Relaxed structures: P63/mcm Y5Si3(10-10) on P63/mmc AgAlO2(10-10)

2 cells of Y5Si3(10-10) on 3 of AgAlO2(10-10), with [1-210] along [1-210]; the film is strained by +2.0% and −4.2% in the plane and +0.4% along its normal. The learned potential PET-MAD placed the film on the substrate, for up to three pairs of terminations. DFT then relaxed up to 6 Å on each side of the interface, with the rest of the substrate held and the rest of the film rigid, and the same atoms of each slab alone.

The interface (48 Ag, 48 Al, 96 O, 24 Si and 40 Y atoms), relaxed in r2SCAN+rVV10:
256
Lattice="8.6075 0 0 0 12.2236 0 0 0 48" pbc="T T F"
Ag 0.002 3.053 7
Ag 2.872 3.053 7
Ag 5.741 3.053 7
O 2.868 0.948 7.181
O 5.737 0.948 7.181
O 8.607 0.948 7.181
O 2.867 5.158 7.181
O 5.737 5.158 7.181
O 8.606 5.158 7.181
Al 1.434 0.211 8.018
Al 4.303 0.211 8.018
Al 7.172 0.211 8.018
Al 1.434 5.895 8.017
Al 4.303 5.895 8.017
Al 7.172 5.895 8.017
O 2.868 7.041 8.72
O 5.737 7.041 8.72
O 8.606 7.041 8.72
Ag 0.001 9.167 8.721
Ag 2.87 9.167 8.721
Ag 5.739 9.167 8.721
O 2.868 11.29 8.721
O 5.737 11.29 8.721
O 8.606 11.29 8.721
Ag 1.435 3.055 9.597
Ag 4.304 3.055 9.597
Ag 7.173 3.055 9.597
O 1.435 0.957 9.706
O 4.304 0.957 9.706
O 7.173 0.957 9.706
O 1.434 5.152 9.706
O 4.304 5.152 9.706
O 7.173 5.152 9.706
Al 0 6.134 10.47
Al 2.869 6.134 10.47
Al 5.738 6.134 10.47
Al 0 12.2 10.47
Al 2.869 12.2 10.47
Al 5.738 12.2 10.47
O 1.435 7.079 11.286
O 4.304 7.079 11.286
O 7.173 7.079 11.286
Ag 1.436 9.167 11.257
Ag 4.305 9.167 11.257
Ag 7.174 9.167 11.257
O 1.434 11.254 11.287
O 4.303 11.254 11.287
O 7.173 11.254 11.287
O 0 0.942 12.127
O 2.869 0.942 12.127
O 5.739 0.942 12.127
Ag 0.001 3.056 12.103
Ag 2.87 3.056 12.103
Ag 5.74 3.056 12.103
O 0 5.169 12.127
O 2.869 5.169 12.127
O 5.738 5.169 12.127
Al 1.435 0 12.948
Al 4.304 0 12.948
Al 7.173 0 12.948
Al 1.435 6.112 12.948
Al 4.304 6.112 12.948
Al 7.173 6.112 12.948
O 0 7.065 13.777
O 2.869 7.065 13.777
O 5.738 7.065 13.777
Ag 0 9.168 13.777
Ag 2.869 9.168 13.777
Ag 5.738 9.168 13.777
O 0 11.27 13.777
O 2.869 11.27 13.777
O 5.738 11.27 13.777
O 1.435 0.954 14.605
O 4.304 0.954 14.605
O 7.173 0.954 14.605
Ag 1.435 3.056 14.605
Ag 4.304 3.056 14.605
Ag 7.173 3.056 14.605
O 1.435 5.158 14.605
O 4.304 5.158 14.605
O 7.173 5.158 14.605
Al 0 0 15.433
Al 2.869 0 15.433
Al 5.738 0 15.433
Al 0 6.112 15.433
Al 2.869 6.112 15.433
Al 5.738 6.112 15.433
O 1.435 7.065 16.262
O 4.304 7.065 16.262
O 7.173 7.065 16.262
Ag 1.435 9.168 16.262
Ag 4.304 9.168 16.262
Ag 7.173 9.168 16.262
O 1.435 11.27 16.262
O 4.304 11.27 16.262
O 7.173 11.27 16.262
O 0 0.954 17.09
O 2.869 0.954 17.09
O 5.738 0.954 17.09
Ag 0 3.056 17.09
Ag 2.869 3.056 17.09
Ag 5.738 3.056 17.09
O 0 5.158 17.09
O 2.869 5.158 17.09
O 5.738 5.158 17.09
Al 1.435 0 17.918
Al 4.304 0 17.918
Al 7.173 0 17.918
Al 1.435 6.112 17.918
Al 4.304 6.112 17.918
Al 7.173 6.112 17.918
O 0 7.065 18.746
O 2.869 7.065 18.746
O 5.738 7.065 18.746
Ag 0 9.168 18.746
Ag 2.869 9.168 18.746
Ag 5.738 9.168 18.746
O 0 11.27 18.746
O 2.869 11.27 18.746
O 5.738 11.27 18.746
O 1.435 0.954 19.575
O 4.304 0.954 19.575
O 7.173 0.954 19.575
Ag 1.435 3.056 19.575
Ag 4.304 3.056 19.575
Ag 7.173 3.056 19.575
O 1.435 5.158 19.575
O 4.304 5.158 19.575
O 7.173 5.158 19.575
Al 0 0 20.403
Al 2.869 0 20.403
Al 5.738 0 20.403
Al 0 6.112 20.403
Al 2.869 6.112 20.403
Al 5.738 6.112 20.403
O 1.426 7.077 21.249
O 4.295 7.092 21.211
O 7.192 7.074 21.235
O 1.442 11.257 21.249
O 4.302 11.275 21.249
O 7.165 11.256 21.244
Ag 4.306 9.183 21.343
Ag 1.434 9.168 21.369
Ag 7.175 9.165 21.356
O 8.604 0.949 22.043
O 2.852 0.982 22.026
O 5.753 0.985 22.024
Ag 2.869 3.082 22.143
Ag 5.741 3.081 22.137
O 0.007 5.154 22.072
O 2.871 5.183 22.077
O 5.731 5.175 22.055
Ag 8.606 3.05 22.159
Al 1.423 0.016 22.842
Al 7.175 0 22.844
Al 4.306 0.058 22.816
Al 7.181 6.131 22.846
Al 4.305 6.176 22.822
Al 1.431 6.126 22.862
O 5.745 7.132 23.638
O 2.844 7.06 23.745
O 0.001 11.293 23.737
O 0.027 6.921 23.846
O 5.704 11.439 23.785
O 2.892 11.454 23.796
Ag 3.07 9.253 24.165
Ag 8.203 9.135 24.344
O 4.284 1.307 24.384
O 1.358 1.1 24.509
O 7.253 1.107 24.497
O 7.097 5.072 24.525
O 4.311 5.175 24.546
O 1.503 4.99 24.639
Al 5.717 0.531 25.03
Al 5.745 6.067 25.029
Al 2.885 0.525 25.09
Al 8.598 0.193 25.154
Al 8.595 5.649 25.214
Al 2.874 5.942 25.18
Ag 5.603 9.522 25.347
Ag 5.301 3.357 25.714
Ag 1.476 2.992 26.312
Ag 1.458 8.812 26.31
O 5.563 0.266 26.722
O 5.741 6.501 26.678
O 2.907 0.563 26.827
O 2.871 6.617 26.772
O 8.519 11.826 26.809
O 8.543 5.556 26.984
Ag 7.479 8.392 27.049
Ag 3.514 10.408 26.986
Ag 7.476 2.38 27.11
Y 4.461 7.814 27.847
Y 6.637 11.149 27.917
Y 4.464 1.755 27.988
Y 6.584 5.055 28.029
Y 1.309 0.387 28.318
Y 1.371 6.451 28.378
Y 0.901 3.437 29.129
Y 0.866 9.549 29.052
Si 3.798 4.669 29.359
Si 7.216 1.592 29.52
Si 7.247 7.722 29.503
Si 3.751 10.683 29.479
Si 2.956 8.277 30.616
Si 2.9 1.974 30.715
Si 8.025 5.293 30.721
Si 8.029 11.425 30.669
Y 5.28 0.338 31.244
Y 5.686 3.422 31.233
Y 5.244 6.482 31.204
Y 5.756 9.524 31.217
Y 0.207 1.82 31.943
Y 2.219 4.899 31.869
Y 0.236 7.937 31.924
Y 2.193 11.078 31.872
Y 3.305 1.897 33.663
Si 6.46 1.893 33.663
Si 4.537 4.965 33.661
Y 7.689 4.955 33.662
Y 3.305 8.009 33.663
Si 6.46 8.005 33.663
Si 4.537 11.077 33.661
Y 7.689 11.066 33.662
Y 0.139 1.899 35.462
Y 2.247 4.949 35.46
Y 0.139 8.011 35.462
Y 2.247 11.061 35.46
Y 5.497 0.37 36.105
Y 5.499 3.425 36.101
Y 5.497 6.482 36.105
Y 5.499 9.537 36.101
Si 2.88 1.897 36.497
Si 8.118 4.954 36.497
Si 2.88 8.009 36.497
Si 8.118 11.066 36.497
Si 7.158 1.9 38.267
Si 3.841 4.951 38.261
Si 7.158 8.012 38.267
Si 3.841 11.063 38.261
Y 1.193 0.368 38.486
Y 1.196 3.423 38.486
Y 1.193 6.48 38.486
Y 1.196 9.535 38.486
Y 4.425 1.894 39.144
Y 6.569 4.951 39.143
Y 4.425 8.006 39.144
Y 6.569 11.062 39.143
Si 2.291 1.893 40.848
Si 0.095 4.949 40.849
Si 2.291 8.005 40.848
Si 0.095 11.061 40.849
Y 8.085 1.898 41.062
Y 2.908 4.955 41.056
Y 8.085 8.009 41.062
Y 2.908 11.067 41.056

The strained slab of P63/mcm Y5Si3(10-10) alone (24 Si and 40 Y atoms), relaxed in r2SCAN+rVV10:
64
Lattice="8.6075 0 0 0 12.2236 0 0 0 25.92" pbc="T T F"
Y 3.548 2.155 6.565
Y 5.852 5.209 6.565
Y 3.548 8.267 6.565
Y 5.852 11.321 6.565
Y 0.396 0.625 7.082
Y 0.395 3.68 7.08
Y 0.396 6.736 7.082
Y 0.395 9.792 7.08
Si 6.316 2.153 7.297
Si 3.085 5.206 7.297
Si 6.316 8.264 7.297
Si 3.085 11.318 7.297
Si 2.063 2.153 9.11
Si 7.338 5.208 9.11
Si 2.063 8.265 9.11
Si 7.338 11.319 9.11
Y 4.701 0.625 9.481
Y 4.702 3.68 9.489
Y 4.701 6.737 9.481
Y 4.702 9.792 9.489
Y 7.949 2.152 10.123
Y 1.454 5.207 10.122
Y 7.949 8.264 10.123
Y 1.454 11.319 10.122
Y 2.508 2.15 11.941
Si 5.663 2.146 11.941
Si 3.74 5.218 11.939
Y 6.892 5.207 11.94
Y 2.508 8.262 11.941
Si 5.663 8.258 11.941
Si 3.74 11.33 11.939
Y 6.892 11.319 11.94
Y 7.95 2.152 13.741
Y 1.45 5.202 13.739
Y 7.95 8.263 13.741
Y 1.45 11.314 13.739
Y 4.7 0.623 14.383
Y 4.702 3.678 14.38
Y 4.7 6.735 14.383
Y 4.702 9.79 14.38
Si 2.083 2.15 14.776
Si 7.321 5.207 14.775
Si 2.083 8.262 14.776
Si 7.321 11.319 14.775
Si 6.361 2.153 16.546
Si 3.044 5.204 16.54
Si 6.361 8.265 16.546
Si 3.044 11.316 16.54
Y 0.396 0.621 16.764
Y 0.399 3.676 16.765
Y 0.396 6.733 16.764
Y 0.399 9.787 16.765
Y 3.628 2.147 17.423
Y 5.772 5.203 17.421
Y 3.628 8.259 17.423
Y 5.772 11.315 17.421
Si 1.494 2.146 19.126
Si 7.905 5.202 19.128
Si 1.494 8.257 19.126
Si 7.905 11.314 19.128
Y 7.288 2.15 19.34
Y 2.111 5.208 19.334
Y 7.288 8.262 19.34
Y 2.111 11.32 19.334

The interface (48 Ag, 48 Al, 96 O, 24 Si and 40 Y atoms), relaxed in r2SCAN+rVV10:
256
Lattice="8.6075 0 0 0 12.2236 0 0 0 48" pbc="T T F"
Ag 0.002 3.053 7.105
Ag 2.872 3.053 7.105
Ag 5.741 3.053 7.105
O 2.868 0.948 7.286
O 5.737 0.948 7.286
O 8.607 0.948 7.286
O 2.867 5.158 7.286
O 5.737 5.158 7.286
O 8.606 5.158 7.286
Al 1.434 0.211 8.123
Al 4.303 0.211 8.123
Al 7.172 0.211 8.123
Al 1.434 5.895 8.122
Al 4.303 5.895 8.122
Al 7.172 5.895 8.122
O 2.868 7.041 8.825
O 5.737 7.041 8.825
O 8.606 7.041 8.825
Ag 0.001 9.167 8.826
Ag 2.87 9.167 8.826
Ag 5.739 9.167 8.826
O 2.868 11.29 8.826
O 5.737 11.29 8.826
O 8.606 11.29 8.826
Ag 1.435 3.055 9.702
Ag 4.304 3.055 9.702
Ag 7.173 3.055 9.702
O 1.435 0.957 9.811
O 4.304 0.957 9.811
O 7.173 0.957 9.811
O 1.434 5.152 9.811
O 4.304 5.152 9.811
O 7.173 5.152 9.811
Al 0 6.134 10.575
Al 2.869 6.134 10.575
Al 5.738 6.134 10.575
Al 0 12.2 10.575
Al 2.869 12.2 10.575
Al 5.738 12.2 10.575
O 1.435 7.079 11.391
O 4.304 7.079 11.391
O 7.173 7.079 11.391
Ag 1.436 9.167 11.362
Ag 4.305 9.167 11.362
Ag 7.174 9.167 11.362
O 1.434 11.254 11.391
O 4.303 11.254 11.391
O 7.173 11.254 11.391
O 0 0.942 12.232
O 2.869 0.942 12.232
O 5.739 0.942 12.232
Ag 0.001 3.056 12.208
Ag 2.87 3.056 12.208
Ag 5.74 3.056 12.208
O 0 5.169 12.232
O 2.869 5.169 12.232
O 5.738 5.169 12.232
Al 1.435 0 13.053
Al 4.304 0 13.053
Al 7.173 0 13.053
Al 1.435 6.112 13.053
Al 4.304 6.112 13.053
Al 7.173 6.112 13.053
O 0 7.065 13.882
O 2.869 7.065 13.882
O 5.738 7.065 13.882
Ag 0 9.168 13.882
Ag 2.869 9.168 13.882
Ag 5.738 9.168 13.882
O 0 11.27 13.882
O 2.869 11.27 13.882
O 5.738 11.27 13.882
O 1.435 0.954 14.71
O 4.304 0.954 14.71
O 7.173 0.954 14.71
Ag 1.435 3.056 14.71
Ag 4.304 3.056 14.71
Ag 7.173 3.056 14.71
O 1.435 5.158 14.71
O 4.304 5.158 14.71
O 7.173 5.158 14.71
Al 0 0 15.538
Al 2.869 0 15.538
Al 5.738 0 15.538
Al 0 6.112 15.538
Al 2.869 6.112 15.538
Al 5.738 6.112 15.538
O 1.435 7.065 16.366
O 4.304 7.065 16.366
O 7.173 7.065 16.366
Ag 1.435 9.168 16.366
Ag 4.304 9.168 16.366
Ag 7.173 9.168 16.366
O 1.435 11.27 16.366
O 4.304 11.27 16.366
O 7.173 11.27 16.366
O 0 0.954 17.195
O 2.869 0.954 17.195
O 5.738 0.954 17.195
Ag 0 3.056 17.195
Ag 2.869 3.056 17.195
Ag 5.738 3.056 17.195
O 0 5.158 17.195
O 2.869 5.158 17.195
O 5.738 5.158 17.195
Al 1.435 0 18.023
Al 4.304 0 18.023
Al 7.173 0 18.023
Al 1.435 6.112 18.023
Al 4.304 6.112 18.023
Al 7.173 6.112 18.023
O 0 7.065 18.851
O 2.869 7.065 18.851
O 5.738 7.065 18.851
Ag 0 9.168 18.851
Ag 2.869 9.168 18.851
Ag 5.738 9.168 18.851
O 0 11.27 18.851
O 2.869 11.27 18.851
O 5.738 11.27 18.851
O 1.435 0.954 19.68
O 4.304 0.954 19.68
O 7.173 0.954 19.68
Ag 1.435 3.056 19.68
Ag 4.304 3.056 19.68
Ag 7.173 3.056 19.68
O 1.435 5.158 19.68
O 4.304 5.158 19.68
O 7.173 5.158 19.68
Al 0 0 20.508
Al 2.869 0 20.508
Al 5.738 0 20.508
Al 0 6.112 20.508
Al 2.869 6.112 20.508
Al 5.738 6.112 20.508
Ag 4.262 9.168 21.348
O 1.432 7.075 21.358
O 4.306 7.077 21.353
O 7.174 7.08 21.358
Ag 1.404 9.168 21.376
Ag 7.153 9.168 21.371
O 1.432 11.261 21.359
O 4.306 11.259 21.353
O 7.174 11.255 21.359
O 5.749 0.949 22.131
O 2.87 0.964 22.116
O 8.604 0.955 22.138
O 2.87 5.149 22.116
O 5.749 5.165 22.132
O 8.604 5.159 22.139
Ag 0 3.057 22.281
Ag 2.868 3.056 22.283
Ag 5.735 3.057 22.287
Al 7.174 0.049 22.972
Al 1.444 0.078 22.97
Al 4.306 0.074 22.957
Al 1.444 6.036 22.97
Al 4.306 6.04 22.957
Al 7.174 6.065 22.972
Ag 5.57 9.169 23.82
O 0.004 6.988 23.908
O 2.879 6.978 23.865
O 5.743 7.01 23.913
Ag 2.717 9.169 23.907
Ag 8.506 9.169 23.924
O 5.743 11.329 23.915
O 0.004 11.351 23.908
O 2.88 11.362 23.866
O 7.165 1.123 24.542
O 1.455 1.178 24.526
O 4.328 1.185 24.478
O 1.456 4.94 24.529
O 4.328 4.932 24.48
O 7.165 4.994 24.544
Al 0.028 0.308 25.337
Al 2.93 0.282 25.318
Al 0.028 5.809 25.338
Al 2.931 5.839 25.32
Al 5.73 0.288 25.366
Al 5.729 5.83 25.367
Ag 3.832 3.06 25.934
Ag 6.762 3.058 25.859
Ag 6.813 9.172 26.144
Ag 0.982 3.059 26.187
Ag 3.814 9.193 26.334
O 1.497 6.366 26.448
Ag 1.054 9.173 26.44
O 1.498 11.979 26.447
O 4.349 6.293 26.482
O 4.348 12.049 26.48
O 7.291 6.143 26.716
O 7.291 12.195 26.716
Si 5.273 3.057 27.968
Si 1.713 6.141 28.125
Si 1.713 12.193 28.126
Si 5.34 9.167 28.196
Y 7.774 1.533 28.37
Y 7.773 4.581 28.373
Y 7.827 7.625 28.4
Y 7.824 10.714 28.405
Y 4.568 6.153 28.634
Y 4.568 12.184 28.634
Y 2.438 3.057 28.883
Y 2.472 9.168 29.079
Y 1.396 0.017 30.753
Si 6.814 0.019 30.772
Si 0.145 3.056 30.778
Y 5.585 3.056 30.76
Y 1.395 6.098 30.753
Si 6.814 6.098 30.772
Si 0.154 9.167 30.842
Y 5.64 9.167 30.843
Y 4.528 0 32.565
Y 2.419 3.057 32.596
Y 4.528 6.112 32.565
Y 2.416 9.169 32.644
Y 7.779 1.53 33.222
Y 7.781 4.584 33.219
Y 7.779 7.641 33.222
Y 7.781 10.696 33.219
Si 1.804 0 33.642
Si 5.151 3.061 33.645
Si 1.804 6.112 33.642
Si 5.151 9.173 33.645
Si 0.848 3.06 35.255
Si 6.106 6.108 35.253
Si 0.848 9.172 35.255
Si 6.106 12.22 35.253
Y 3.476 1.528 35.675
Y 3.474 4.584 35.678
Y 3.476 7.64 35.675
Y 3.474 10.695 35.678
Y 0.221 0 36.308
Y 6.727 3.055 36.309
Y 0.221 6.112 36.308
Y 6.727 9.167 36.309
Si 2.458 0.003 38.121
Y 1.265 3.054 38.088
Si 4.489 3.056 38.12
Si 2.458 6.115 38.121
Y 5.68 6.108 38.085
Y 1.265 9.166 38.088
Si 4.489 9.168 38.12
Y 5.68 12.22 38.085
Y 6.761 3.052 40.089
Y 0.184 6.107 40.093
Y 6.761 9.164 40.089
Y 0.184 12.219 40.093
Y 3.475 1.531 40.482
Y 3.472 4.584 40.48
Y 3.475 7.642 40.482
Y 3.472 10.695 40.48
Si 0.99 3.058 40.883
Si 5.955 6.107 40.878
Si 0.99 9.169 40.883
Si 5.955 12.219 40.878

The strained slab of P63/mcm Y5Si3(10-10) alone (24 Si and 40 Y atoms), relaxed in r2SCAN+rVV10:
64
Lattice="8.6075 0 0 0 12.2236 0 0 0 25.92" pbc="T T F"
Si 5.317 3.057 6.507
Si 1.62 6.109 6.505
Si 5.317 9.168 6.507
Si 1.62 12.221 6.505
Y 7.776 1.53 6.966
Y 7.769 4.586 6.974
Y 7.776 7.642 6.966
Y 7.769 10.698 6.974
Y 4.484 0.003 7.31
Y 2.453 3.059 7.311
Y 4.484 6.115 7.31
Y 2.453 9.171 7.311
Y 1.397 0.003 9.303
Si 6.788 0.005 9.308
Si 0.15 3.056 9.308
Y 5.54 3.056 9.304
Y 1.397 6.114 9.303
Si 6.788 6.117 9.308
Si 0.15 9.168 9.308
Y 5.54 9.168 9.304
Y 4.527 0.002 11.085
Y 2.411 3.058 11.085
Y 4.527 6.113 11.085
Y 2.411 9.17 11.085
Y 7.772 1.531 11.734
Y 7.774 4.586 11.73
Y 7.772 7.643 11.734
Y 7.774 10.697 11.73
Si 1.796 0.001 12.153
Si 5.144 3.062 12.156
Si 1.796 6.113 12.153
Si 5.144 9.174 12.156
Si 0.84 3.062 13.766
Si 6.099 6.109 13.764
Si 0.84 9.174 13.766
Si 6.099 12.221 13.764
Y 3.469 1.53 14.186
Y 3.467 4.585 14.19
Y 3.469 7.641 14.186
Y 3.467 10.697 14.19
Y 0.214 0.001 14.819
Y 6.719 3.056 14.82
Y 0.214 6.113 14.819
Y 6.719 9.168 14.82
Si 2.451 0.004 16.633
Y 1.258 3.056 16.599
Si 4.482 3.058 16.631
Si 2.451 6.116 16.633
Y 5.673 6.109 16.596
Y 1.258 9.168 16.599
Si 4.482 9.169 16.631
Y 5.673 12.221 16.596
Y 6.753 3.053 18.6
Y 0.177 6.109 18.604
Y 6.753 9.165 18.6
Y 0.177 12.221 18.604
Y 3.467 1.532 18.993
Y 3.465 4.585 18.991
Y 3.467 7.644 18.993
Y 3.465 10.697 18.991
Si 0.982 3.059 19.395
Si 5.947 6.109 19.389
Si 0.982 9.171 19.395
Si 5.947 12.22 19.389

The interface (48 Ag, 48 Al, 96 O, 24 Si and 40 Y atoms), relaxed in r2SCAN+rVV10:
256
Lattice="8.6075 0 0 0 12.2236 0 0 0 48" pbc="T T F"
Ag 0.002 3.053 6.883
Ag 2.872 3.053 6.883
Ag 5.741 3.053 6.883
O 2.868 0.948 7.064
O 5.737 0.948 7.064
O 8.607 0.948 7.064
O 2.867 5.158 7.064
O 5.737 5.158 7.064
O 8.606 5.158 7.064
Al 1.434 0.211 7.901
Al 4.303 0.211 7.901
Al 7.172 0.211 7.901
Al 1.434 5.895 7.9
Al 4.303 5.895 7.9
Al 7.172 5.895 7.9
O 2.868 7.041 8.603
O 5.737 7.041 8.603
O 8.606 7.041 8.603
Ag 0.001 9.167 8.604
Ag 2.87 9.167 8.604
Ag 5.739 9.167 8.604
O 2.868 11.29 8.604
O 5.737 11.29 8.604
O 8.606 11.29 8.604
Ag 1.435 3.055 9.481
Ag 4.304 3.055 9.481
Ag 7.173 3.055 9.481
O 1.435 0.957 9.589
O 4.304 0.957 9.589
O 7.173 0.957 9.589
O 1.434 5.152 9.589
O 4.304 5.152 9.589
O 7.173 5.152 9.589
Al 0 6.134 10.353
Al 2.869 6.134 10.353
Al 5.738 6.134 10.353
Al 0 12.2 10.354
Al 2.869 12.2 10.354
Al 5.738 12.2 10.354
Ag 1.436 9.167 11.14
Ag 4.305 9.167 11.14
Ag 7.174 9.167 11.14
O 1.435 7.079 11.169
O 4.304 7.079 11.169
O 7.173 7.079 11.169
O 1.434 11.254 11.17
O 4.303 11.254 11.17
O 7.173 11.254 11.17
O 0 0.942 12.011
O 2.869 0.942 12.011
O 5.739 0.942 12.011
Ag 0.001 3.056 11.986
Ag 2.87 3.056 11.986
Ag 5.74 3.056 11.986
O 0 5.169 12.011
O 2.869 5.169 12.011
O 5.738 5.169 12.011
Al 1.435 0 12.832
Al 4.304 0 12.832
Al 7.173 0 12.832
Al 1.435 6.112 12.832
Al 4.304 6.112 12.832
Al 7.173 6.112 12.832
O 0 7.065 13.66
O 2.869 7.065 13.66
O 5.738 7.065 13.66
Ag 0 9.168 13.66
Ag 2.869 9.168 13.66
Ag 5.738 9.168 13.66
O 0 11.27 13.66
O 2.869 11.27 13.66
O 5.738 11.27 13.66
O 1.435 0.954 14.488
O 4.304 0.954 14.488
O 7.173 0.954 14.488
Ag 1.435 3.056 14.488
Ag 4.304 3.056 14.488
Ag 7.173 3.056 14.488
O 1.435 5.158 14.488
O 4.304 5.158 14.488
O 7.173 5.158 14.488
Al 0 0 15.316
Al 2.869 0 15.316
Al 5.738 0 15.316
Al 0 6.112 15.316
Al 2.869 6.112 15.316
Al 5.738 6.112 15.316
O 1.435 7.065 16.145
O 4.304 7.065 16.145
O 7.173 7.065 16.145
Ag 1.435 9.168 16.145
Ag 4.304 9.168 16.145
Ag 7.173 9.168 16.145
O 1.435 11.27 16.145
O 4.304 11.27 16.145
O 7.173 11.27 16.145
O 0 0.954 16.973
O 2.869 0.954 16.973
O 5.738 0.954 16.973
Ag 0 3.056 16.973
Ag 2.869 3.056 16.973
Ag 5.738 3.056 16.973
O 0 5.158 16.973
O 2.869 5.158 16.973
O 5.738 5.158 16.973
Al 1.435 0 17.801
Al 4.304 0 17.801
Al 7.173 0 17.801
Al 1.435 6.112 17.801
Al 4.304 6.112 17.801
Al 7.173 6.112 17.801
O 0 7.065 18.63
O 2.869 7.065 18.63
O 5.738 7.065 18.63
Ag 0 9.168 18.63
Ag 2.869 9.168 18.63
Ag 5.738 9.168 18.63
O 0 11.27 18.63
O 2.869 11.27 18.63
O 5.738 11.27 18.63
O 1.435 0.954 19.458
O 4.304 0.954 19.458
O 7.173 0.954 19.458
Ag 1.435 3.056 19.458
Ag 4.304 3.056 19.458
Ag 7.173 3.056 19.458
O 1.435 5.158 19.458
O 4.304 5.158 19.458
O 7.173 5.158 19.458
Al 0 0 20.286
Al 2.869 0 20.286
Al 5.738 0 20.286
Al 0 6.112 20.286
Al 2.869 6.112 20.286
Al 5.738 6.112 20.286
O 1.435 7.083 21.116
O 4.307 7.089 21.117
O 7.173 7.086 21.113
O 1.439 11.265 21.127
O 4.305 11.261 21.142
O 7.168 11.257 21.125
Ag 1.44 9.173 21.219
Ag 4.314 9.177 21.216
Ag 7.168 9.171 21.212
O 8.598 0.944 21.91
O 2.889 0.959 21.913
O 5.729 0.953 21.92
Ag 5.737 3.071 21.939
O 0 5.183 21.948
O 2.866 5.189 21.932
O 5.747 5.187 21.926
Ag 0.008 3.063 21.954
Ag 2.865 3.075 21.957
Al 1.45 0.033 22.716
Al 1.444 6.136 22.739
Al 4.325 6.162 22.75
Al 7.152 6.16 22.747
Al 7.145 12.218 22.735
Al 4.318 0.011 22.775
O 2.877 7.084 23.649
O 8.601 7.089 23.61
O 5.75 7.084 23.678
O 2.862 11.349 23.68
O 5.745 11.32 23.691
O 8.606 11.306 23.66
Ag 2.964 9.219 23.882
Ag 8.56 9.197 23.881
O 1.44 1.091 24.239
O 7.163 1.065 24.284
O 4.296 5.137 24.282
O 4.307 1.089 24.398
Ag 7.177 3.092 24.44
O 1.441 5.144 24.403
O 7.185 5.123 24.373
Ag 1.435 3.106 24.539
Ag 4.299 3.12 24.45
Ag 5.696 9.252 24.93
Al 0.004 0.202 25.089
Al 0.003 6.093 25.143
Al 5.748 0.125 25.23
Al 2.856 0.167 25.219
Al 2.864 6.082 25.203
Al 5.783 6.056 25.211
O 1.378 6.766 26.168
O 4.299 11.824 26.249
O 7.272 6.519 26.333
O 1.359 12.214 26.302
O 7.259 0.017 26.402
O 4.34 6.007 26.419
Ag 2.331 8.931 26.616
Ag 7.346 9.963 27.229
Ag 5.158 8.253 27.408
Y 0.054 7.324 27.903
Y 0.177 0.783 27.977
Y 3.978 10.785 28.07
Y 4.003 4.705 28.158
Si 1.271 3.684 28.424
Si 2.978 1.877 28.629
Si 1.071 10.204 28.568
Si 3.085 7.527 28.755
Y 7.559 4.207 30.198
Y 5.186 1.391 30.281
Y 7.441 10.379 30.275
Y 5.299 7.407 30.367
Y 2.07 5.852 30.71
Y 2.029 11.987 30.727
Y 2.04 8.923 31.005
Si 7.954 1.217 31.066
Y 2.017 2.801 31.134
Si 4.814 4.389 31.09
Si 8.058 7.316 31.109
Si 4.69 10.521 31.139
Si 3.751 1.235 32.888
Si 0.362 4.409 32.874
Si 3.745 7.359 32.907
Si 0.368 10.489 32.882
Y 6.367 2.813 33.291
Y 6.37 5.87 33.287
Y 6.367 8.925 33.291
Y 6.37 11.982 33.287
Y 1.013 1.286 33.933
Y 3.117 4.342 33.929
Y 1.013 7.398 33.933
Y 3.117 10.454 33.929
Y 4.176 1.286 35.73
Si 7.331 1.282 35.73
Y 8.56 4.343 35.73
Si 5.408 4.354 35.729
Y 4.176 7.398 35.73
Si 7.331 7.394 35.73
Si 5.408 10.466 35.729
Y 8.56 10.455 35.73
Y 1.002 1.286 37.521
Y 3.127 4.34 37.52
Y 1.002 7.398 37.521
Y 3.127 10.452 37.52
Y 6.374 2.815 38.157
Y 6.368 5.872 38.163
Y 6.374 8.927 38.157
Y 6.368 11.983 38.163
Si 3.723 1.291 38.58
Si 0.41 4.343 38.579
Si 3.723 7.403 38.58
Si 0.41 10.454 38.579
Si 8.011 1.289 40.318
Si 4.726 4.34 40.319
Si 8.011 7.401 40.318
Si 4.726 10.452 40.319
Y 2.066 2.818 40.561
Y 2.062 5.873 40.555
Y 2.066 8.93 40.561
Y 2.062 11.985 40.555
Y 5.245 1.295 41.086
Y 7.494 4.347 41.091
Y 5.245 7.407 41.086
Y 7.494 10.459 41.091

The strained slab of P63/mcm Y5Si3(10-10) alone (24 Si and 40 Y atoms), relaxed in r2SCAN+rVV10:
64
Lattice="8.6075 0 0 0 12.2236 0 0 0 25.92" pbc="T T F"
Y 0.415 1.366 6.522
Y 3.829 4.423 6.521
Y 0.416 7.477 6.522
Y 3.828 10.535 6.52
Si 3.203 1.366 6.794
Si 1.041 4.422 6.795
Si 3.203 7.477 6.793
Si 1.04 10.534 6.794
Y 5.337 1.365 8.522
Y 7.513 4.421 8.522
Y 5.337 7.478 8.522
Y 7.514 10.533 8.522
Y 2.124 2.894 9.151
Y 2.12 5.951 9.153
Y 2.123 9.006 9.151
Y 2.12 12.062 9.153
Si 8.078 1.367 9.339
Si 4.772 4.423 9.338
Si 8.078 7.478 9.339
Si 4.772 10.535 9.337
Si 3.806 1.366 11.142
Si 0.437 4.42 11.141
Si 3.806 7.478 11.142
Si 0.437 10.531 11.141
Y 6.425 2.894 11.54
Y 6.427 5.951 11.537
Y 6.425 9.006 11.54
Y 6.427 12.062 11.537
Y 1.071 1.367 12.183
Y 3.174 4.423 12.179
Y 1.071 7.479 12.183
Y 3.174 10.534 12.179
Y 4.234 1.367 13.98
Si 7.388 1.363 13.98
Y 0.01 4.424 13.979
Si 5.466 4.435 13.978
Y 4.234 7.478 13.98
Si 7.388 7.475 13.98
Y 0.01 10.536 13.979
Si 5.466 10.547 13.978
Y 1.059 1.367 15.77
Y 3.184 4.421 15.769
Y 1.059 7.479 15.77
Y 3.184 10.533 15.769
Y 6.431 2.896 16.406
Y 6.425 5.952 16.412
Y 6.431 9.008 16.406
Y 6.425 12.064 16.412
Si 3.781 1.372 16.83
Si 0.467 4.423 16.828
Si 3.781 7.484 16.83
Si 0.467 10.535 16.828
Si 8.068 1.369 18.567
Si 4.784 4.421 18.569
Si 8.068 7.481 18.567
Si 4.784 10.533 18.569
Y 2.123 2.899 18.811
Y 2.119 5.954 18.805
Y 2.123 9.011 18.811
Y 2.119 12.066 18.805
Y 5.303 1.376 19.335
Y 7.551 4.428 19.34
Y 5.303 7.488 19.335
Y 7.551 10.54 19.34
